Relaxed structures: R3m InSe(0001) on R-3m RbHoSe2(11-20)

8 cells of InSe(0001) on 2 of RbHoSe2(11-20), with [1-210] along [1-10-1]; the film is strained by +2.7% and −0.7% in the plane and −0.6% along its normal. The learned potential PET-MAD placed the film on the substrate, for up to three pairs of terminations. DFT then relaxed up to 6 Å on each side of the interface, with the rest of the substrate held and the rest of the film rigid, and the same atoms of each slab alone.

The interface (18 Ho, 48 In, 18 Rb and 84 Se atoms), relaxed in r2SCAN+rVV10:
168
Lattice="2.4111 7.8986 0 -12.0556 7.8986 0 0 0 56" pbc="T T F"
Rb -12.053 7.9 6.875
Rb -4.819 7.9 6.875
Se -7.4 5.41 7.125
Se -0.167 5.41 7.125
Se -9.47 10.384 7.128
Se -2.237 10.384 7.128
Ho -2.408 3.951 7.624
Ho -7.23 11.85 7.624
Ho -6.026 3.949 9.158
Rb -8.436 7.897 9.192
Rb -1.202 7.897 9.192
Ho -10.848 11.848 9.158
Se -1.141 2.296 9.378
Se -3.679 5.603 9.375
Se -5.964 10.195 9.378
Se -8.501 13.502 9.375
Se -7.238 5.49 11.406
Se -0.004 5.49 11.406
Se -9.638 10.306 11.405
Se -2.404 10.306 11.405
Ho -2.411 3.95 11.491
Rb -12.052 7.897 11.471
Rb -4.819 7.897 11.471
Ho -7.233 11.849 11.491
Se -1.206 2.397 13.534
Ho -6.028 3.949 13.534
Ho 1.206 3.949 13.534
Se -3.617 5.501 13.534
Rb -8.439 7.899 13.534
Rb -1.206 7.899 13.534
Se -6.028 10.296 13.534
Se -8.439 13.4 13.534
Rb 0 0 15.622
Ho -2.411 3.949 15.622
Se -7.233 5.501 15.622
Se 0 5.501 15.622
Rb -4.822 7.899 15.622
Se -9.645 10.296 15.622
Se -2.411 10.296 15.622
Ho -7.233 11.848 15.622
Se -1.206 2.397 17.71
Ho -6.028 3.949 17.71
Ho 1.206 3.949 17.71
Se -3.617 5.501 17.71
Rb -8.439 7.899 17.71
Rb -1.206 7.899 17.71
Se -6.028 10.296 17.71
Se -8.439 13.4 17.71
Ho -2.416 3.952 19.734
Rb -12.052 7.897 19.745
Ho -7.224 11.847 19.736
Se -7.232 5.483 19.795
Se 0.005 5.48 19.807
Rb -4.821 7.9 19.796
Se -9.641 10.316 19.803
Se -2.407 10.314 19.795
Se -1.176 2.334 21.82
Se -8.461 13.461 21.831
Se -3.635 5.542 21.868
Se -5.998 10.261 21.868
Ho -6.021 3.95 22.004
Rb -8.423 7.92 21.967
Rb -1.21 7.871 21.976
Ho -10.842 11.842 22.006
Ho -2.422 3.89 23.654
Ho -7.206 11.905 23.663
Se -0.153 5.376 24.011
Se -7.34 5.472 23.962
Rb 2.391 7.899 23.978
Se -2.287 10.33 23.961
Se -9.465 10.396 23.998
Rb -4.83 7.907 24.194
Se -2.539 2.978 26.988
Se -1.427 6.92 27.042
Se -8.026 8.798 27.014
Se -10.757 11.802 26.976
Se -6.884 12.714 27
Se -5.281 5.889 27.062
Se -4.138 9.825 27.082
Se -11.932 7.832 27.249
In -4.811 3.572 28.248
In -7.578 6.5 28.239
In -0.871 4.621 28.284
In 0.228 8.557 28.311
In -10.216 9.578 28.304
In -6.383 10.434 28.325
In -9.092 13.334 28.339
In -3.631 7.536 28.363
In -4.843 3.574 31.07
In -0.933 4.569 31.078
In -7.569 6.53 31.064
In -3.647 7.529 31.12
In 0.264 8.524 31.103
In -10.267 9.508 31.089
In -6.366 10.492 31.105
In -9.072 13.443 31.11
Se -2.612 2.917 32.335
Se -5.325 5.879 32.335
Se -1.406 6.866 32.335
Se -11.955 7.853 32.335
Se -8.037 8.841 32.335
Se -4.119 9.828 32.335
Se -10.75 11.803 32.335
Se -6.832 12.79 32.335
Se -0.392 2.259 35.431
Se -3.105 5.221 35.431
Se 0.814 6.208 35.431
Se -9.735 7.196 35.431
Se -5.817 8.183 35.431
Se -1.899 9.17 35.431
Se -8.53 11.145 35.431
Se -4.611 12.132 35.431
In -2.631 2.921 36.678
In -5.344 5.883 36.678
In -1.425 6.87 36.678
In -11.974 7.857 36.678
In -8.056 8.845 36.678
In -4.138 9.832 36.678
In -10.769 11.807 36.678
In -6.85 12.794 36.678
In -2.638 2.918 39.47
In -5.351 5.88 39.47
In -1.433 6.868 39.47
In -11.982 7.855 39.47
In -8.063 8.842 39.47
In -4.145 9.83 39.47
In -10.776 11.804 39.47
In -6.858 12.792 39.47
Se -0.402 2.259 40.716
Se -3.114 5.221 40.716
Se 0.804 6.208 40.716
Se -9.745 7.195 40.716
Se -5.827 8.182 40.716
Se -1.909 9.17 40.716
Se -8.539 11.144 40.716
Se -4.621 12.132 40.716
Se -4.812 3.575 43.812
Se -0.894 4.563 43.812
Se -7.525 6.537 43.812
Se -3.607 7.525 43.812
Se 0.311 8.512 43.812
Se -10.237 9.499 43.812
Se -6.319 10.487 43.812
Se -9.032 13.449 43.812
In -0.421 2.263 45.06
In -3.133 5.225 45.06
In 0.785 6.212 45.06
In -9.764 7.199 45.06
In -5.846 8.187 45.06
In -1.928 9.174 45.06
In -8.558 11.149 45.06
In -4.64 12.136 45.06
In -0.413 2.26 47.852
In -3.126 5.222 47.852
In 0.792 6.209 47.852
In -9.756 7.197 47.852
In -5.838 8.184 47.852
In -1.92 9.171 47.852
In -8.551 11.146 47.852
In -4.633 12.133 47.852
Se -4.807 3.575 49.103
Se -0.889 4.563 49.103
Se -7.519 6.537 49.103
Se -3.601 7.525 49.103
Se 0.317 8.512 49.103
Se -10.232 9.499 49.103
Se -6.314 10.487 49.103
Se -9.026 13.449 49.103

The strained slab of R3m InSe(0001) alone (48 In and 48 Se atoms), relaxed in r2SCAN+rVV10:
96
Lattice="2.4111 7.8986 0 -12.0556 7.8986 0 0 0 35.84" pbc="T T F"
Se -2.597 2.92 6.892
Se -5.31 5.882 6.892
Se -1.393 6.869 6.891
Se -11.941 7.856 6.891
Se -8.024 8.844 6.891
Se -4.105 9.831 6.892
Se -10.736 11.805 6.891
Se -6.816 12.792 6.893
In -4.836 3.58 8.142
In -0.918 4.568 8.142
In -7.548 6.543 8.142
In -3.63 7.53 8.141
In 0.287 8.517 8.141
In -10.262 9.505 8.142
In -6.344 10.492 8.141
In -9.056 13.453 8.142
In -4.846 3.583 10.935
In -0.928 4.57 10.936
In -7.559 6.545 10.936
In -3.64 7.532 10.936
In 0.278 8.519 10.936
In -10.271 9.507 10.936
In -6.353 10.494 10.935
In -9.065 13.456 10.935
Se -2.606 2.921 12.181
Se -5.319 5.883 12.181
Se -1.401 6.87 12.181
Se -11.95 7.858 12.181
Se -8.031 8.845 12.181
Se -4.113 9.832 12.181
Se -10.744 11.807 12.181
Se -6.826 12.794 12.181
Se -0.386 2.263 15.277
Se -3.099 5.225 15.277
Se 0.819 6.213 15.277
Se -9.729 7.2 15.277
Se -5.811 8.187 15.277
Se -1.893 9.175 15.277
Se -8.524 11.149 15.277
Se -4.606 12.137 15.277
In -2.625 2.925 16.524
In -5.338 5.887 16.524
In -1.42 6.875 16.524
In -11.969 7.862 16.524
In -8.05 8.849 16.524
In -4.132 9.837 16.524
In -10.763 11.811 16.524
In -6.845 12.799 16.524
In -2.633 2.923 19.316
In -5.345 5.885 19.316
In -1.427 6.872 19.316
In -11.976 7.859 19.316
In -8.058 8.847 19.316
In -4.14 9.834 19.316
In -10.77 11.809 19.316
In -6.852 12.796 19.316
Se -0.396 2.263 20.562
Se -3.109 5.225 20.562
Se 0.809 6.212 20.562
Se -9.739 7.2 20.562
Se -5.821 8.187 20.562
Se -1.903 9.174 20.562
Se -8.534 11.149 20.562
Se -4.616 12.136 20.562
Se -4.807 3.58 23.659
Se -0.889 4.567 23.659
Se -7.519 6.542 23.659
Se -3.601 7.529 23.659
Se 0.317 8.516 23.659
Se -10.232 9.504 23.659
Se -6.314 10.491 23.659
Se -9.026 13.453 23.659
In -0.415 2.267 24.906
In -3.128 5.229 24.906
In 0.79 6.216 24.906
In -9.758 7.204 24.906
In -5.84 8.191 24.906
In -1.922 9.178 24.906
In -8.553 11.153 24.906
In -4.635 12.14 24.906
In -0.407 2.264 27.699
In -3.12 5.226 27.699
In 0.798 6.214 27.699
In -9.751 7.201 27.699
In -5.832 8.188 27.699
In -1.915 9.176 27.699
In -8.545 11.15 27.699
In -4.627 12.138 27.699
Se -4.801 3.58 28.949
Se -0.883 4.567 28.949
Se -7.514 6.542 28.949
Se -3.595 7.529 28.949
Se 0.323 8.517 28.949
Se -10.226 9.504 28.949
Se -6.308 10.491 28.949
Se -9.02 13.453 28.949
